Relaxed crystal structures

KSb2 (C2/m), relaxed in HSEsol:
{"group": "C2/m", "cell": {"a": 13.908, "b": 4.229, "c": 7.046, "beta": 94.08}, "sites": [["K", "4i", 0.1328, 0, 0.1266], ["Sb", "4i", 0.1872, 0, 0.6267], ["Sb", "4i", 0.4468, 0, 0.3205]]}

Cs3Sb7 (R3), relaxed in HSEsol:
{"group": "R3", "cell": {"a": 11.264, "c": 13.586}, "sites": [["Cs", "9b", 0.1643, 0.8239, 0.26], ["Sb", "3a", 0, 0, 0.0846], ["Sb", "9b", 0.1337, 0.8802, -0.0071], ["Sb", "9b", 0.0883, 0.9179, 0.8015]]}

KSb (P3121), relaxed in HSEsol:
{"group": "P3_121", "cell": {"a": 6.595, "c": 6.264}, "sites": [["K", "3b", 0.4097, 0, "5/6"], ["Sb", "3a", 0.1698, 0, "1/3"]]}

KSb (C2221), relaxed in HSEsol:
{"group": "C222_1", "cell": {"a": 7.028, "b": 12.843, "c": 6.942}, "sites": [["K", "8c", 0.228, 0.1392, 0.1053], ["Sb", "8c", 0.1615, 0.4138, 0.1244]]}

Cs3Sb7 (R3m), relaxed in HSEsol:
{"group": "R3m", "cell": {"a": 12.619, "c": 10.072}, "sites": [["Cs", "9b", 0.1361, 0.8639, 0], ["Sb", "3a", 0, 0, 0.258], ["Sb", "9b", 0.0757, 0.9243, 0.6316], ["Sb", "9b", 0.116, 0.884, 0.3753]]}

Rb3Sb7 (R3m), relaxed in HSEsol:
{"group": "R3m", "cell": {"a": 12.4, "c": 9.708}, "sites": [["Rb", "9b", 0.1401, 0.8599, 0], ["Sb", "3a", 0, 0, 0.2498], ["Sb", "9b", 0.0769, 0.9231, 0.6381], ["Sb", "9b", 0.1181, 0.8819, 0.3721]]}

Cs2NaSb7 (P1), relaxed in HSEsol:
{"group": "P1", "cell": {"a": 7.31, "b": 7.636, "c": 9.641, "alpha": 119.74, "beta": 110.52, "gamma": 93.71}, "sites": [["Na", "1a", 0.629, 0.049, 0.094], ["Cs", "1a", 0.3421, 0.5131, 0.089], ["Cs", "1a", 0.0646, 0.0237, 0.5506], ["Sb", "1a", 0.084, -0.0053, 0.0398], ["Sb", "1a", 0.1861, 0.7149, 0.7745], ["Sb", "1a", 0.7834, 0.1133, 0.8538], ["Sb", "1a", 0.8573, 0.7043, 0.0567], ["Sb", "1a", 0.8025, 0.4592, 0.5097], ["Sb", "1a", 0.5277, 0.7108, 0.5816], ["Sb", "1a", 0.5877, 0.4388, 0.7011]]}

Cs3Sb7 (Cm), relaxed in HSEsol:
{"group": "Cm", "cell": {"a": 9.858, "b": 12.618, "c": 8.083, "beta": 112.61}, "sites": [["Cs", "2a", 0.2319, 0, 0.6555], ["Cs", "4b", 0.9434, 0.2966, 0.2492], ["Sb", "2a", 0.1148, 0, 0.1282], ["Sb", "2a", 0.8786, 0, 0.2393], ["Sb", "4b", 0.0561, 0.1739, 0.8966], ["Sb", "2a", 0.6631, 0, 0.9037], ["Sb", "4b", 0.7787, 0.1135, 0.6804]]}
